Crystal record: Mn6RuPd (Pm-3)

Mn6RuPd was modelled from V6RuPd (Pm-3; itself a constructed crystal) by replacing V by Mn.

r2SCAN: meta-GGA DFT (VASP), gave the structure
PBEsol: plane-wave DFT (VASP), relaxed for itself
MACE-MPA-0: machine-learned potential, relaxed for itself
LDA: plane-wave DFT (GPAW), at the r2SCAN geometry

Computing times, on virtual CPUs of a shared Intel Xeon server
Method | k-points | One run
r2SCAN (VASP) | 9×9×9 | not given
r2SCAN (GPAW) | 9×9×9 | 15 min on 8 CPUs
PBEsol (VASP) | 9×9×9 | not given
LDA (GPAW) | 9×9×9 | 5.4 min on 6 CPUs
r2SCAN+rVV10 (VASP) | 9×9×9 | not given
OFR2 (VASP) | 9×9×9 | not given
MACE-MPA-0 | n/a | under 1 s on 1 CPU
PBEsol+DMFT (w2dynamics) | 10×10×10 | not given
One run is the wall time to compute the 8-atom cell from scratch, at fixed geometry with those k-points, plus any analysis of its bands, orbitals and charges, which differs between methods. DMFT's k-points and times are for primitive cells, which can have fewer atoms, and one run covers its bands and all the iterations of its loop.

A machine-learned potential finds that this structure, once disturbed, distorts and gains at least 11 meV per atom. r2SCAN tends to overstate a metal's moments. The formation energy's elemental references include antiferromagnetic fcc Mn. The density of states is a broadened average over interpolated bands, and can be 20% or more from the value at the Fermi level itself. Bulk Mn6RuPd was computed with parallel spins. At its relaxed geometry under PBEsol, one antiparallel start ends about 50 meV per magnetic atom lower, so the moment, gap and stability given are not the ground state's. That test may not hold for r2SCAN, which finds much larger moments. A review of the runs doubts the formation energy from LDA (GPAW), as the result may owe much to the strain of another method's geometry.

The crystal is cubic (Pm-3). Its primitive cell in extended XYZ format, in Å:
8
Lattice="4.9111 0 0 0 4.9111 0 0 0 4.9111" pbc="T T T"
Mn 1.222 0 2.456
Mn 3.69 0 2.456
Mn 2.456 1.222 0
Mn 2.456 3.69 0
Mn 0 2.456 1.222
Mn 0 2.456 3.69
Ru 0 0 0
Pd 2.456 2.456 2.456

Property | Method and value
Formation energy (eV/atom) | PBEsol gives 0.160, MACE-MPA-0 gives 0.081
Spin moment per atom (μB) | PBEsol gives 0.73, LDA gives 1.72
Volume per atom (Å³) | PBEsol gives 11.61, MACE-MPA-0 gives 12.78
Bulk modulus (GPa) | MACE-MPA-0 gives 98
Density of states at E_F (states/eV per atom) | PBEsol gives 1.42, LDA gives 1.89

Dynamical mean-field theory (PBEsol+DMFT in w2dynamics; U = 6 eV and J = 0.76 eV on Mn d; U = 5.1 eV and J = 0.7 eV on Pd d; U = 4.7 eV and J = 0.62 eV on Ru d) describes the paramagnet at 600 K. Such results depend on U and J. The paramagnet is a bad metal, in which d electrons of Mn scatter too strongly to form quasiparticles, so it has no mass enhancement. It has unscreened d moments of up to 3.5 μB.

At 0 K, MACE-MPA-0 finds no imaginary vibration in a supercell of 64 atoms. In r2SCAN it is unstable against its elements.